Relaxed structures from a DFT study of CHNH2 adsorbed on Mo(110)

They can include metastable forms and reference structures, such as a clean host or a free molecule. Learned potentials proposed many of the starting structures, and made any amorphous part.

A slab (CH3Mo64N), relaxed in rev-vdW-DF2 with the first 32 atoms held:
69
Lattice="10.9074 0 0 -3.6358 10.2836 0 0 0 22.5" pbc="T T F"
Mo 0 0 6
Mo 2.727 0 6
Mo 5.454 0 6
Mo 8.181 0 6
Mo -0.909 2.571 6
Mo 1.818 2.571 6
Mo 4.545 2.571 6
Mo 7.272 2.571 6
Mo -1.818 5.142 6
Mo 0.909 5.142 6
Mo 3.636 5.142 6
Mo 6.363 5.142 6
Mo -2.727 7.713 6
Mo 0 7.713 6
Mo 2.727 7.713 6
Mo 5.454 7.713 6
Mo 0.909 1.285 8.226
Mo 3.636 1.285 8.226
Mo 6.363 1.285 8.226
Mo 9.089 1.285 8.226
Mo 0 3.856 8.226
Mo 2.727 3.856 8.226
Mo 5.454 3.856 8.226
Mo 8.181 3.856 8.226
Mo -0.909 6.427 8.226
Mo 1.818 6.427 8.226
Mo 4.545 6.427 8.226
Mo 7.272 6.427 8.226
Mo -1.818 8.998 8.226
Mo 0.909 8.998 8.226
Mo 3.636 8.998 8.226
Mo 6.363 8.998 8.226
Mo 6.369 5.173 10.426
Mo 1.805 10.278 10.448
Mo 8.174 0.006 10.463
Mo 10.904 0.002 10.46
Mo 1.816 2.569 10.463
Mo 4.558 2.568 10.477
Mo 7.259 2.588 10.48
Mo 9.997 2.57 10.463
Mo -1.818 5.141 10.464
Mo 0.914 5.141 10.46
Mo 3.65 5.14 10.476
Mo -2.722 7.721 10.467
Mo 0 7.71 10.464
Mo 2.728 7.714 10.46
Mo 5.455 7.718 10.457
Mo -0.925 10.28 10.45
Mo 0.918 1.293 12.607
Mo 3.626 1.289 12.618
Mo 9.13 1.286 12.595
Mo -0.001 3.86 12.61
Mo 2.658 3.91 12.601
Mo 8.173 3.868 12.591
Mo -0.916 6.426 12.6
Mo 1.809 6.437 12.614
Mo 4.545 6.418 12.605
Mo 7.251 6.412 12.596
Mo -1.819 9.01 12.597
Mo 0.912 8.977 12.587
Mo 3.635 8.985 12.597
Mo 6.362 9 12.597
Mo 6.403 1.24 12.671
Mo 5.45 3.869 12.689
C 5.072 2.296 14.111
H 4.049 2.075 14.566
N 6.124 1.637 14.86
H 6.806 2.251 15.309
H 5.842 0.857 15.461

A slab (CH3Mo64N), relaxed in rev-vdW-DF2 with the first 32 atoms held:
69
Lattice="10.9074 0 0 -3.6358 10.2836 0 0 0 22.5" pbc="T T F"
Mo 0 0 6
Mo 2.727 0 6
Mo 5.454 0 6
Mo 8.181 0 6
Mo -0.909 2.571 6
Mo 1.818 2.571 6
Mo 4.545 2.571 6
Mo 7.272 2.571 6
Mo -1.818 5.142 6
Mo 0.909 5.142 6
Mo 3.636 5.142 6
Mo 6.363 5.142 6
Mo -2.727 7.713 6
Mo 0 7.713 6
Mo 2.727 7.713 6
Mo 5.454 7.713 6
Mo 0.909 1.285 8.226
Mo 3.636 1.285 8.226
Mo 6.363 1.285 8.226
Mo 9.089 1.285 8.226
Mo 0 3.856 8.226
Mo 2.727 3.856 8.226
Mo 5.454 3.856 8.226
Mo 8.181 3.856 8.226
Mo -0.909 6.427 8.226
Mo 1.818 6.427 8.226
Mo 4.545 6.427 8.226
Mo 7.272 6.427 8.226
Mo -1.818 8.998 8.226
Mo 0.909 8.998 8.226
Mo 3.636 8.998 8.226
Mo 6.363 8.998 8.226
Mo 9.995 2.576 10.45
Mo 8.184 7.699 10.449
Mo 2.721 0 10.476
Mo 5.451 0.009 10.466
Mo 8.18 0.003 10.455
Mo 1.833 2.56 10.479
Mo 4.559 2.572 10.454
Mo 7.274 2.575 10.456
Mo -1.818 5.141 10.458
Mo 0.908 5.14 10.457
Mo 3.636 5.141 10.465
Mo 6.362 5.143 10.47
Mo -0.006 7.709 10.465
Mo 2.728 7.713 10.452
Mo 5.456 7.715 10.467
Mo -3.633 10.274 10.47
Mo 6.358 1.284 12.603
Mo 9.075 1.287 12.607
Mo -0.004 3.862 12.613
Mo 2.727 3.878 12.575
Mo 5.463 3.854 12.602
Mo 8.187 3.859 12.596
Mo -0.904 6.447 12.604
Mo 1.823 6.42 12.618
Mo 4.549 6.425 12.594
Mo 7.284 6.434 12.603
Mo 0.997 8.941 12.582
Mo 3.637 8.999 12.618
Mo 6.347 8.988 12.574
Mo 0.813 1.346 12.654
Mo 3.677 1.252 12.707
Mo -1.76 9.008 12.663
C 2.08 0.401 14.09
H -1.763 9.66 14.589
N 3.067 1.115 14.857
H 2.739 1.969 15.312
H 3.685 0.563 15.462

A slab (CH3Mo64N), relaxed in rev-vdW-DF2 with the first 32 atoms held:
69
Lattice="10.9074 0 0 -3.6358 10.2836 0 0 0 22.5" pbc="T T F"
Mo 0 0 6
Mo 2.727 0 6
Mo 5.454 0 6
Mo 8.181 0 6
Mo -0.909 2.571 6
Mo 1.818 2.571 6
Mo 4.545 2.571 6
Mo 7.272 2.571 6
Mo -1.818 5.142 6
Mo 0.909 5.142 6
Mo 3.636 5.142 6
Mo 6.363 5.142 6
Mo -2.727 7.713 6
Mo 0 7.713 6
Mo 2.727 7.713 6
Mo 5.454 7.713 6
Mo 0.909 1.285 8.226
Mo 3.636 1.285 8.226
Mo 6.363 1.285 8.226
Mo 9.089 1.285 8.226
Mo 0 3.856 8.226
Mo 2.727 3.856 8.226
Mo 5.454 3.856 8.226
Mo 8.181 3.856 8.226
Mo -0.909 6.427 8.226
Mo 1.818 6.427 8.226
Mo 4.545 6.427 8.226
Mo 7.272 6.427 8.226
Mo -1.818 8.998 8.226
Mo 0.909 8.998 8.226
Mo 3.636 8.998 8.226
Mo 6.363 8.998 8.226
Mo 8.179 7.684 10.432
Mo 2.723 -0.001 10.47
Mo 5.447 0.012 10.47
Mo 8.181 0.001 10.455
Mo 1.83 2.561 10.473
Mo 4.555 2.577 10.451
Mo 7.273 2.57 10.461
Mo 9.995 2.574 10.451
Mo 0.907 5.142 10.458
Mo 3.635 5.14 10.464
Mo 6.358 5.134 10.47
Mo 9.089 5.138 10.456
Mo -0.011 7.714 10.471
Mo 2.728 7.712 10.453
Mo 5.458 7.716 10.469
Mo -3.627 10.264 10.478
Mo 6.382 1.282 12.594
Mo 9.082 1.29 12.611
Mo 0.828 1.363 12.62
Mo 5.453 3.848 12.604
Mo -0.009 3.874 12.609
Mo 2.734 3.866 12.589
Mo 8.181 3.862 12.593
Mo -0.906 6.44 12.611
Mo 1.829 6.422 12.615
Mo 4.548 6.427 12.595
Mo 7.297 6.444 12.597
Mo 0.979 8.942 12.578
Mo 3.63 8.998 12.614
Mo 6.359 9 12.589
Mo 3.627 1.265 12.704
Mo -1.772 9.008 12.701
C 2.1 0.277 14.12
H 1.172 0.788 14.575
N 3.269 0.744 14.842
H 3.845 0.015 15.27
H 3.115 1.526 15.487
